Relaxed surfaces of NaSr7 (Fm-3m)

Miller indices refer to the conventional cell with roughly a = 11.9 Å. A slab's termination, or an adsorbate's site, needn't be the most stable one. Unless it was free, the lattice is the bulk crystal's, which may come from another functional.

A (111) slab (2 Na and 14 Sr atoms), relaxed in r2SCAN with the first 8 atoms held:
16
Lattice="8.5483 0 0 -4.2742 7.4031 0 0 0 25.8695" pbc="T T F"
Na 0 0 11.19
Sr 4.274 0 11.19
Sr -2.137 3.702 11.19
Sr 2.137 3.702 11.19
Sr 0 2.468 14.68
Sr 4.274 2.468 14.68
Sr -2.137 6.169 14.68
Sr 2.137 6.169 14.68
Sr 0 4.935 7.729
Sr 2.111 1.219 7.773
Sr 6.437 1.219 7.773
Sr 4.274 4.965 7.773
Na 0 4.935 17.989
Sr 2.126 1.227 18.077
Sr 6.422 1.227 18.077
Sr 4.274 4.948 18.077

A (100) slab (2 Na and 14 Sr atoms, net moment 2.2 μB), relaxed in r2SCAN with the first 8 atoms held:
16
Lattice="8.5483 0 0 0 8.5483 0 0 0 24.4669" pbc="T T F"
Sr 2.137 2.137 10.722
Sr 6.411 2.137 10.722
Sr 2.137 6.411 10.722
Sr 6.411 6.411 10.722
Sr 0 0 13.745
Sr 4.274 0 13.745
Sr 0 4.274 13.745
Na 4.274 4.274 13.745
Sr 4.274 0 7.74
Sr 0 4.274 7.74
Sr 4.274 4.274 7.78
Na 0 0 7.924
Sr 2.153 2.153 16.684
Sr 6.396 2.153 16.684
Sr 2.153 6.396 16.684
Sr 6.396 6.396 16.684

A (211) slab (5 Na and 35 Sr atoms, net moment 1.7 μB), relaxed in r2SCAN with the first 16 atoms held:
40
Lattice="8.5483 0 0 0 20.939 0 0 0 28.9723" pbc="T T F"
Na 0 0 12.635
Sr 4.274 0 12.635
Sr 0 10.47 12.635
Sr 4.274 10.47 12.635
Sr 2.137 6.98 13.869
Sr 6.411 6.98 13.869
Sr 2.137 17.449 13.869
Sr 6.411 17.449 13.869
Sr 0 3.49 15.103
Sr 4.274 3.49 15.103
Sr 0 13.959 15.103
Na 4.274 13.959 15.103
Sr 2.137 0 16.337
Sr 6.411 0 16.337
Sr 2.137 10.47 16.337
Sr 6.411 10.47 16.337
Sr 0 3.581 7.797
Sr 4.274 3.809 7.922
Sr 2.128 0.131 9.029
Sr 6.42 0.131 9.029
Sr 0 7.015 10.163
Sr 0 17.548 10.22
Sr 4.274 17.503 10.176
Na 4.274 6.927 10.422
Sr 2.118 3.536 11.428
Sr 6.43 3.536 11.428
Sr 2.162 13.979 11.454
Sr 6.386 13.979 11.454
Na 0 6.892 17.396
Sr 4.274 6.966 17.514
Sr 4.274 17.408 17.526
Sr 0 17.408 17.553
Sr 2.128 3.446 18.734
Sr 6.42 3.446 18.734
Sr 2.147 13.943 18.749
Sr 6.402 13.943 18.749
Na 4.274 20.843 19.846
Sr 0 20.891 19.937
Sr 2.15 17.387 21.091
Sr 6.398 17.387 21.091

A (331) slab (4 Na and 28 Sr atoms, net moment 0.4 μB), relaxed in r2SCAN with the first 16 atoms held:
32
Lattice="8.5483 0 0 4.2742 18.6306 0 0 0 27.8805" pbc="T T F"
Sr 4.274 0.981 11.86
Sr 8.548 0.981 11.86
Sr 6.411 10.296 11.86
Sr 10.685 10.296 11.86
Sr 2.137 4.413 13.247
Sr 6.411 4.413 13.247
Sr 4.274 13.728 13.247
Na 8.548 13.728 13.247
Sr 4.274 7.844 14.634
Sr 8.548 7.844 14.634
Sr 6.411 17.16 14.634
Sr 10.685 17.16 14.634
Sr 4.274 1.961 16.02
Na 8.548 1.961 16.02
Sr 6.411 11.276 16.02
Sr 10.685 11.276 16.02
Sr 8.548 18.627 7.915
Na 8.548 0.061 8.104
Sr 2.128 3.446 9.181
Sr 6.42 3.446 9.181
Sr 8.548 6.845 10.525
Sr 6.416 16.074 10.549
Sr 10.681 16.074 10.549
Na 4.274 6.783 10.638
Sr 8.548 14.705 17.342
Sr 2.127 5.467 17.401
Sr 6.421 5.467 17.401
Sr 4.274 14.707 17.418
Sr 6.399 18.151 18.792
Sr 10.698 18.151 18.792
Sr 8.548 2.891 19.924
Sr 4.274 2.916 20.08
